Relaxed point defects in SrCa3Cu (P21/m)

Each is one defect in a periodic cell, named by the atoms that it adds and removes. Nearby atoms may have rearranged, and its site needn't be the most stable one. Unless it was free, the lattice is the bulk crystal's, which may come from another functional.

One interstitial N atom (Ca30Cu10NSr10, net moment 1.1 μB), relaxed in r2SCAN with the lattice free:
51
Lattice="-4.2008 0 8.8849 10.3669 0 -0.0321 20.7337 20.831 -0.0642" pbc="T T T"
Cu 14.877 7.285 0.123
Cu 14.889 11.438 0.129
Cu 25.276 15.626 0.068
Cu 25.275 19.776 0.068
Cu 4.522 3.132 0.161
Ca 22.039 15.911 0.272
Ca 22.039 19.491 0.272
Ca 11.715 3.116 0.661
Ca 11.702 7.285 0.71
Ca 11.715 11.455 0.661
Ca 7.094 3.151 1.502
Ca 7.11 7.285 1.461
Ca 17.461 11.42 1.47
Ca 17.47 15.644 1.547
Ca 27.837 19.758 1.515
Ca 14.329 13.605 2.343
Ca 3.962 0.966 2.375
Ca 14.371 5.186 2.398
Ca 14.371 9.384 2.398
Ca 24.731 17.701 2.397
Sr 20.449 13.642 3.423
Sr 20.554 17.701 3.437
Sr -0.284 0.928 3.488
Sr 10.019 5.157 3.531
Sr 10.019 9.414 3.531
Sr 6.499 7.285 5.237
Sr 16.862 11.576 5.238
Sr 6.495 2.995 5.27
Sr 16.983 15.864 5.54
Sr 16.983 19.538 5.54
Ca 12.484 7.285 6.327
Ca 12.502 11.441 6.339
Ca 2.135 3.13 6.372
Ca 12.525 15.604 6.397
Ca 22.892 19.797 6.364
Ca 19.797 17.701 7.137
Ca 19.838 13.485 7.246
Ca -0.896 1.086 7.31
Ca 9.393 5.213 7.293
Ca 9.393 9.358 7.293
N 17.456 17.701 7.483
Ca 15.153 9.376 8.024
Ca 4.787 5.195 8.056
Ca 15.111 13.509 8.122
Ca 15.168 17.701 8.054
Ca 4.744 1.062 8.154
Cu 11.978 9.357 8.619
Cu 1.636 1.038 8.708
Cu 1.611 5.213 8.651
Cu 12.003 13.533 8.676
Cu 22.329 17.701 8.65

One Cu vacancy (Ca30Cu9Sr10, net moment 0.2 μB), relaxed in r2SCAN:
49
Lattice="-4.0343 0 9.1708 14.076 0 -9.1728 0 21.0553 0" pbc="T T T"
Sr 10.392 3.162 -3.814
Sr 10.323 7.383 -3.788
Sr 10.322 11.58 -3.784
Sr 10.323 15.777 -3.788
Sr 10.392 19.999 -3.814
Ca 6.135 3.242 -2.582
Ca 6.135 19.919 -2.582
Ca 6.099 7.375 -2.493
Ca 6.104 11.58 -2.481
Ca 6.099 15.786 -2.493
Ca 3.051 5.272 -1.537
Ca 3.055 9.475 -1.525
Ca 3.055 13.686 -1.525
Ca 3.051 17.889 -1.537
Ca 3.254 1.053 -1.35
Ca 8.921 1.053 -0.963
Ca 8.779 5.251 -0.888
Ca 8.772 9.471 -0.869
Ca 8.772 13.69 -0.869
Ca 8.779 17.91 -0.888
Cu 5.67 5.259 -0.217
Cu 5.666 9.468 -0.195
Cu 5.666 13.692 -0.195
Cu 5.67 17.902 -0.217
Cu 4.398 7.364 0.179
Cu 4.4 11.58 0.177
Cu 4.398 15.797 0.179
Cu 4.28 3.301 0.289
Cu 4.28 19.86 0.289
Ca 1.284 3.173 0.901
Ca 1.292 7.368 0.861
Ca 1.285 11.58 0.858
Ca 1.292 15.793 0.861
Ca 1.284 19.988 0.901
Ca 6.958 3.117 1.448
Ca 6.958 20.044 1.448
Ca 7.004 7.352 1.503
Ca 7.007 11.58 1.511
Ca 7.004 15.809 1.503
Ca 3.952 5.282 2.524
Ca 3.964 9.477 2.463
Ca 3.964 13.684 2.463
Ca 3.952 17.879 2.524
Ca 3.889 1.053 2.584
Sr -0.295 1.053 3.813
Sr -0.298 5.285 3.758
Sr -0.271 9.482 3.773
Sr -0.271 13.679 3.773
Sr -0.298 17.876 3.758

One interstitial H atom (Ca24Cu8HSr8, net moment 0.7 μB), relaxed in r2SCAN with the lattice free:
41
Lattice="-6.0319 0 -9.234 -10.051 -8.3654 -0.0189 -26.1339 0 -9.2718" pbc="T T T"
Ca -35.185 -5.251 -17.009
Ca -38.257 -7.326 -16.06
Sr -32.439 -7.296 -14.697
Sr -32.533 -3.037 -14.707
Sr -25.871 -5.209 -13.12
Sr -25.852 -1.045 -13.119
Ca -30.079 -5.209 -11.753
Ca -20.021 -1.045 -11.76
Ca -20.028 -5.246 -11.735
Ca -33.126 -7.31 -10.831
Ca -23.075 -7.313 -10.767
Ca -23.075 -3.144 -10.812
Ca -27.359 -7.33 -10.204
Ca -27.379 -3.132 -10.159
Ca -17.308 -3.124 -10.185
Cu -30.499 -7.322 -9.498
Cu -20.448 -3.132 -9.479
Cu -20.439 -7.322 -9.427
Cu -10.388 -3.133 -9.408
Cu -31.78 -5.234 -9.091
Cu -21.729 -5.221 -9.072
Cu -21.722 -1.045 -9.094
Cu -11.652 -1.045 -9.02
Ca -24.859 -5.206 -8.381
Ca -14.808 -5.248 -8.363
Ca -24.812 -1.045 -8.446
Ca -14.794 -1.045 -8.362
Ca -19.102 -5.204 -7.756
Ca -19.096 -1.045 -7.759
Ca -9.005 -1.045 -7.647
Ca -22.164 -7.308 -6.79
Ca -22.174 -3.129 -6.807
Ca -12.113 -3.147 -6.771
H -7.855 -1.045 -5.648
Sr -16.45 -7.417 -5.454
Sr -16.356 -3.158 -5.444
Sr -9.788 -5.246 -3.867
Sr -9.654 -1.045 -3.939
Ca -3.952 -1.045 -2.455
Ca -6.993 -3.142 -1.514
Ca -11.296 -7.323 -0.906

One Sr vacancy (Ca30Cu10Sr9, net moment 0.1 μB), relaxed in r2SCAN:
49
Lattice="-4.0343 0 9.1708 14.076 0 -9.1728 0 21.0553 0" pbc="T T T"
Sr 10.302 3.181 -3.856
Sr 10.302 19.979 -3.856
Sr 10.335 7.368 -3.768
Sr 10.335 15.793 -3.768
Sr 10.328 11.58 -3.739
Ca 6.093 3.189 -2.508
Ca 6.093 19.971 -2.508
Ca 6.081 7.342 -2.45
Ca 6.093 11.58 -2.425
Ca 6.081 15.819 -2.45
Ca 3.034 1.053 -1.653
Ca 3.008 5.246 -1.473
Ca 3.042 9.462 -1.466
Ca 3.042 13.699 -1.466
Ca 3.008 17.915 -1.473
Ca 8.753 1.053 -1.059
Ca 8.789 5.234 -0.876
Ca 8.789 17.926 -0.876
Ca 8.76 9.458 -0.834
Ca 8.76 13.703 -0.834
Cu 5.651 1.053 -0.292
Cu 5.651 5.232 -0.201
Cu 5.661 9.46 -0.158
Cu 5.661 13.701 -0.158
Cu 5.651 17.928 -0.201
Cu 4.37 3.123 0.138
Cu 4.37 20.038 0.138
Cu 4.397 7.347 0.209
Cu 4.401 11.58 0.215
Cu 4.397 15.814 0.209
Ca 1.233 3.048 0.918
Ca 1.262 7.344 0.926
Ca 1.265 11.58 0.913
Ca 1.262 15.816 0.926
Ca 1.233 20.113 0.918
Ca 7.016 3.099 1.434
Ca 7.016 20.062 1.434
Ca 7.01 7.311 1.527
Ca 7.002 11.58 1.546
Ca 7.01 15.85 1.527
Ca 4.006 1.053 2.425
Ca 3.962 5.219 2.438
Ca 3.962 17.942 2.438
Ca 3.965 9.46 2.473
Ca 3.965 13.701 2.473
Sr -0.281 5.194 3.824
Sr -0.279 9.463 3.833
Sr -0.279 13.698 3.833
Sr -0.281 17.967 3.824

One Ca vacancy (Ca29Cu10Sr10, net moment 0.7 μB), relaxed in r2SCAN:
49
Lattice="-4.0343 0 9.1708 14.076 0 -9.1728 0 21.0553 0" pbc="T T T"
Sr 10.32 7.348 -3.806
Sr 10.319 11.58 -3.808
Sr 10.32 15.813 -3.806
Sr 10.272 3.101 -3.723
Sr 10.272 20.06 -3.723
Ca 6.076 7.369 -2.466
Ca 6.08 11.58 -2.455
Ca 6.076 15.792 -2.466
Ca 6.21 3.097 -2.355
Ca 6.21 20.063 -2.355
Ca 3.122 1.053 -1.561
Ca 3.06 5.232 -1.513
Ca 3.036 9.467 -1.505
Ca 3.036 13.694 -1.505
Ca 3.06 17.928 -1.513
Ca 8.77 5.427 -0.862
Ca 8.779 9.48 -0.875
Ca 8.779 13.681 -0.875
Ca 8.77 17.734 -0.862
Cu 5.687 5.249 -0.179
Cu 5.645 9.471 -0.183
Cu 5.645 13.69 -0.183
Cu 5.687 17.912 -0.179
Cu 5.525 1.053 -0.136
Cu 4.381 3.169 0.187
Cu 4.395 7.35 0.189
Cu 4.382 11.58 0.193
Cu 4.395 15.811 0.189
Cu 4.381 19.992 0.187
Ca 1.113 3.053 0.716
Ca 1.113 20.108 0.716
Ca 1.311 7.36 0.887
Ca 1.289 11.58 0.882
Ca 1.311 15.8 0.887
Ca 7.095 3.039 1.409
Ca 7.095 20.122 1.409
Ca 6.982 7.369 1.53
Ca 6.992 11.58 1.507
Ca 6.982 15.792 1.53
Ca 3.889 1.053 2.409
Ca 3.949 5.183 2.435
Ca 3.949 17.978 2.435
Ca 3.95 9.466 2.472
Ca 3.95 13.695 2.472
Sr -0.284 5.198 3.755
Sr -0.293 9.456 3.78
Sr -0.293 13.705 3.78
Sr -0.284 17.962 3.755
Sr -0.173 1.053 3.888
